Relaxed structures from a DFT study of these cases:
- solid Hf(C7H13N2)2(NMe2)2 (C7H13N2 has SMILES CN=C(C)C=C(C)[N-]C); molecular crystal, 4 formula units per primitive cell, hypothetical packing copied from the Zr analogue
- gaseous Hf(C7H13N2)2(NMe2)2 (C7H13N2 has SMILES CN=C(C)C=C(C)[N-]C); 4 formula units per primitive cell, hypothetical packing copied from the Zr analogue

They can include metastable forms, forms that only their symmetry keeps from distorting, and reference structures, such as a clean host or a free molecule. Many lattices were held, and may come from another functional.

The crystal (HfC18H38N6), relaxed in rev-vdW-DF2 with the lattice free:
{"group": "P2_1/c", "cell": {"a": 9.867, "b": 13.149, "c": 17.698, "beta": 112.88}, "sites": [["C", "4e", 0.0154, 0.6147, 0.8116], ["C", "4e", 0.0266, 0.1717, 0.8316], ["C", "4e", 0.0479, 0.1301, 0.1327], ["C", "4e", 0.0648, 0.0811, 0.6352], ["C", "4e", 0.0662, 0.1196, 0.7733], ["C", "4e", 0.1306, 0.7275, 0.1245], ["C", "4e", 0.1487, 0.1931, 0.9138], ["C", "4e", 0.1502, 0.0399, 0.1593], ["C", "4e", 0.1826, 0.5099, 0.5976], ["C", "4e", 0.191, 0.0844, 0.2972], ["C", "4e", 0.2223, 0.6503, 0.9358], ["C", "4e", 0.3048, 0.5724, 0.6099], ["C", "4e", 0.3064, 0.6236, 0.311], ["C", "4e", 0.3489, 0.586, 0.5378], ["C", "4e", 0.4105, 0.1045, 0.5441], ["C", "4e", 0.4482, 0.1816, 0.1439], ["C", "4e", 0.4494, 0.5318, 0.1378], ["C", "4e", 0.4765, 0.1641, 0.8095], ["H", "4e", 0.0023, 0.1383, 0.0656], ["H", "4e", 0.0067, 0.0176, 0.5946], ["H", "4e", 0.0437, 0.623, 0.3466], ["H", "4e", 0.0571, 0.6605, 0.1108], ["H", "4e", 0.0717, 0.1429, 0.5946], ["H", "4e", 0.0743, 0.0901, 0.2892], ["H", "4e", 0.1065, 0.2008, 0.1604], ["H", "4e", 0.1105, 0.733, 0.5659], ["H", "4e", 0.1183, 0.1688, 0.9648], ["H", "4e", 0.1235, 0.0173, 0.0351], ["H", "4e", 0.1602, 0.7042, 0.9581], ["H", "4e", 0.1727, 0.2248, 0.4221], ["H", "4e", 0.1772, 0.0565, 0.673], ["H", "4e", 0.1793, 0.0923, 0.7948], ["H", "4e", 0.1891, 0.644, 0.2842], ["H", "4e", 0.2281, 0.5769, 0.9674], ["H", "4e", 0.2295, 0.1622, 0.2921], ["H", "4e", 0.2447, 0.7, 0.1489], ["H", "4e", 0.2506, 0.1538, 0.9196], ["H", "4e", 0.2547, 0.0566, 0.3597], ["H", "4e", 0.2623, 0.5576, 0.4812], ["H", "4e", 0.2924, 0.1089, 0.5355], ["H", "4e", 0.3265, 0.5659, 0.2706], ["H", "4e", 0.3291, 0.5852, 0.3708], ["H", "4e", 0.3299, 0.5302, 0.1254], ["H", "4e", 0.3351, 0.6794, 0.9549], ["H", "4e", 0.3717, 0.6661, 0.5286], ["H", "4e", 0.3734, 0.2467, 0.1348], ["H", "4e", 0.4077, 0.1743, 0.7441], ["H", "4e", 0.4133, 0.1182, 0.8366], ["H", "4e", 0.4148, 0.0537, 0.4949], ["H", "4e", 0.4198, 0.1443, 0.0832], ["H", "4e", 0.4226, 0.1252, 0.1831], ["H", "4e", 0.4438, 0.1811, 0.533], ["H", "4e", 0.4503, 0.5427, 0.5474], ["H", "4e", 0.4636, 0.5902, 0.0959], ["H", "4e", 0.4912, 0.0581, 0.2989], ["H", "4e", 0.4945, 0.2403, 0.8385], ["Hf", "4e", 0.3154, 0.6401, 0.7855], ["N", "4e", 0.1094, 0.7047, 0.6844], ["N", "4e", 0.1578, 0.6402, 0.8465], ["N", "4e", 0.2115, 0.0144, 0.2383], ["N", "4e", 0.3853, 0.615, 0.6822], ["N", "4e", 0.3985, 0.713, 0.3209], ["N", "4e", 0.4983, 0.5679, 0.8745]]}

A free molecule (18 C, 38 H, 1 Hf and 6 N atoms), relaxed in rev-vdW-DF2:
63
pbc="F F F"
H -1.556 -1.589 -3.302
H -3.801 -0.287 1.147
H 1.59 -2.19 -4.068
H 0.016 -2.998 -3.903
H 1.352 -3.373 -2.774
H -3.543 0.887 -1.97
H -3.232 -0.171 -3.378
H -2.677 1.52 -3.381
H -2.724 -3.082 -0.551
H -4.01 -2.365 0.465
H -2.78 -3.431 1.186
H -2.856 1.747 3.559
H -4.07 1.579 2.273
H -2.823 2.857 2.182
H 2.828 -2.315 -1.258
H 3.217 -0.598 -1
H 3.023 -1.213 -2.654
H -1.47 2.876 -2.002
H -0.734 2.869 -0.381
H -2.42 2.324 -0.593
H 0.917 -2.805 0.454
H -0.453 -3.329 -0.563
H -0.504 -3.568 1.208
H -0.475 3.139 2.205
H 0.84 2.018 2.632
H -0.64 2.048 3.613
H 3.784 2.65 0.33
H 2.728 2.199 1.694
H 2.398 3.684 0.753
H 1.667 3.455 -1.615
H 1.384 1.812 -2.269
H 3.049 2.373 -1.922
H 3.76 -0.008 2.705
H 3.78 0.08 0.923
H 3.816 -1.508 1.746
H 0.338 -1.21 2.962
H 1.789 -0.679 3.868
H 1.801 -2.241 3.01
C -0.95 -1.027 -2.59
C -2.712 -0.255 1.117
C 0.375 -1.463 -2.427
C -1.502 0.192 -2.132
C -2.068 -1.442 0.696
C -2.109 0.856 1.73
N 1.219 -0.927 -1.536
N -0.897 0.966 -1.237
N -0.748 -1.542 0.576
N -0.788 1.077 1.709
N 1.886 1.855 -0.216
N 1.927 -0.52 1.749
C 0.854 -2.568 -3.34
C -2.811 0.625 -2.751
C -2.949 -2.641 0.435
C -3.017 1.811 2.47
C 2.634 -1.288 -1.624
C -1.413 2.32 -1.049
C -0.179 -2.878 0.409
C -0.252 2.122 2.582
C 2.729 2.625 0.681
C 1.996 2.393 -1.564
C 3.378 -0.486 1.776
C 1.437 -1.191 2.945
Hf 0.653 0.229 0.263
